Relaxed surfaces of Ga3PtNi2 (Cmmm)

Miller indices refer to the conventional cell with roughly a = 5.0 Å, b = 8.9 Å, c = 4.0 Å. A slab's termination, or an adsorbate's site, needn't be the most stable one. Unless it was free, the lattice is the bulk crystal's, which may come from another functional.

A (001) slab (12 Ga, 8 Ni and 4 Pt atoms), relaxed in PBEsol with the first 12 atoms held:
24
Lattice="5.0318 0 0 2.5159 4.4319 0 0 0 28.3418" pbc="T T F"
Ga 0 0 11.145
Pt 2.516 0 11.145
Ni 1.258 2.216 11.145
Ni 3.774 2.216 11.145
Ga 2.516 1.614 13.162
Ga 5.032 2.818 13.162
Ga 0 0 15.18
Pt 2.516 0 15.18
Ni 1.258 2.216 15.18
Ni 3.774 2.216 15.18
Ga 2.516 1.614 17.197
Ga 5.032 2.818 17.197
Ga 0 0 6.999
Pt 2.516 0 7.21
Ni 1.258 2.216 7.193
Ni 3.774 2.216 7.193
Ga 2.516 1.602 9.12
Ga 5.032 2.83 9.12
Ni 1.258 2.216 19.183
Ni 3.774 2.216 19.183
Ga 0 0 19.272
Pt 2.516 0 19.264
Ga 2.516 1.701 21.257
Ga 5.032 2.731 21.257

A (001) slab (24 Ga, 16 Ni and 8 Pt atoms), relaxed in PBEsol:
48
Lattice="5.0318 0 0 0 8.8638 0 0 0 30.3592" pbc="T T F"
Ga 2.516 1.751 7.172
Ga 0 2.681 7.172
Ga 2.516 4.511 9.01
Ga 0 8.784 9.01
Pt 0 4.445 9.122
Pt 2.516 8.85 9.122
Ni 1.258 2.216 9.192
Ni 3.774 2.216 9.192
Ni 1.258 6.648 9.209
Ni 3.774 6.648 9.209
Ga 0 6.011 11.138
Ga 2.516 7.285 11.138
Ga 2.516 1.583 11.15
Ga 0 2.849 11.15
Ni 1.258 6.648 13.146
Ni 3.774 6.648 13.146
Ga 0 0.003 13.166
Ni 1.258 2.216 13.156
Ni 3.774 2.216 13.156
Pt 0 4.437 13.175
Ga 2.516 4.429 13.166
Pt 2.516 8.859 13.175
Ga 2.516 1.638 15.173
Ga 0 2.794 15.173
Ga 0 6.07 15.186
Ga 2.516 7.226 15.186
Pt 2.516 0.005 17.184
Ni 1.258 2.216 17.213
Ni 3.774 2.216 17.213
Pt 0 4.427 17.184
Ga 2.516 4.435 17.194
Ni 1.258 6.648 17.203
Ni 3.774 6.648 17.203
Ga 0 8.861 17.194
Ga 2.516 1.579 19.222
Ga 0 2.853 19.222
Ga 0 6.014 19.209
Ga 2.516 7.281 19.209
Pt 2.516 0.014 21.237
Ni 1.258 2.216 21.151
Ni 3.774 2.216 21.151
Pt 0 4.418 21.237
Ni 1.258 6.648 21.167
Ni 3.774 6.648 21.167
Ga 0 0.079 21.349
Ga 2.516 4.353 21.349
Ga 0 6.183 23.187
Ga 2.516 7.113 23.187

A (010) slab (12 Ga, 8 Ni and 4 Pt atoms), relaxed in PBEsol with the first 12 atoms held:
24
Lattice="4.0348 0 0 0 5.0318 0 0 0 30.3336" pbc="T T F"
Ga 2.017 2.516 11.542
Ni 0 1.258 12.144
Ni 0 3.774 12.144
Ga 2.017 0 12.746
Pt 0 0 14.36
Ga 0 2.516 14.36
Ga 2.017 0 15.974
Ni 0 1.258 16.576
Ni 0 3.774 16.576
Ga 2.017 2.516 17.178
Ga 0 0 18.792
Pt 0 2.516 18.792
Ga 2.017 0 7.276
Ni 0 1.189 7.788
Ni 0 3.842 7.788
Ga 2.017 2.516 8.166
Pt 0 2.516 9.916
Ga 0 0 9.976
Ga 2.017 2.516 20.425
Ni 0 1.255 21.005
Ni 0 3.777 21.005
Ga 2.017 0 21.707
Pt 0 0 23.22
Ga 0 2.516 23.172

A (041) slab (18 Ga, 12 Ni and 6 Pt atoms), relaxed in PBEsol:
36
Lattice="5.0318 0 0 2.5159 9.2065 0 0 0 24.8186" pbc="T T F"
Ga 2.516 8.715 7.112
Pt 5.032 1.884 7.599
Ga 2.516 2.002 7.646
Ni 3.856 6.717 7.725
Ni 6.207 6.717 7.725
Ga 5.032 4.632 7.867
Ga 2.516 5.21 8.994
Ni 1.249 3.187 9.428
Ni 3.783 3.187 9.428
Pt 2.516 7.79 9.541
Ga 5.032 7.846 9.572
Ga 5.032 1.152 10.027
Ga 2.516 1.728 10.996
Pt 2.516 4.26 11.387
Ga 5.032 4.28 11.371
Ni 3.773 8.886 11.486
Ni 6.291 8.886 11.486
Ga 2.516 6.824 11.909
Ga 5.032 7.38 12.909
Ni 3.775 5.318 13.332
Ni 6.289 5.318 13.332
Pt 2.516 0.737 13.432
Ga 5.032 0.717 13.448
Ga 2.516 3.27 13.823
Ga 5.032 3.846 14.791
Ga 2.516 6.358 15.247
Pt 5.032 6.413 15.277
Ni 1.249 1.81 15.391
Ni 3.783 1.81 15.391
Ga 5.032 8.994 15.824
Ga 5.032 0.365 16.952
Ni 3.691 7.487 17.093
Ni 6.372 7.487 17.093
Ga 2.516 2.995 17.173
Pt 5.032 3.113 17.22
Ga 5.032 5.489 17.707

A (110) slab (12 Ga, 8 Ni and 4 Pt atoms), relaxed in PBEsol with the first 12 atoms held:
24
Lattice="4.0348 0 0 0 5.0962 0 0 0 30.3324" pbc="T T F"
Ni 0 2.42 11.486
Ga 0 4.968 11.486
Ga 2.017 2.518 12.877
Pt 0 1.114 13.674
Ni 0 3.662 13.674
Ga 2.017 4.807 14.471
Ga 0 2.356 15.862
Ni 0 4.904 15.862
Ga 2.017 5.002 17.253
Ni 0 1.05 18.05
Pt 0 3.598 18.05
Ga 2.017 2.195 18.846
Ga 0 2.378 7.136
Ni 0 5.064 7.147
Ga 2.017 0.049 8.376
Ni 0 1.145 9.339
Pt 0 3.704 9.279
Ga 2.017 2.303 10.099
Ni 0 2.307 20.249
Ga 0 4.873 20.204
Ga 2.017 2.379 21.726
Ni 0 3.595 22.32
Pt 0 0.991 22.4
Ga 2.017 4.761 22.964
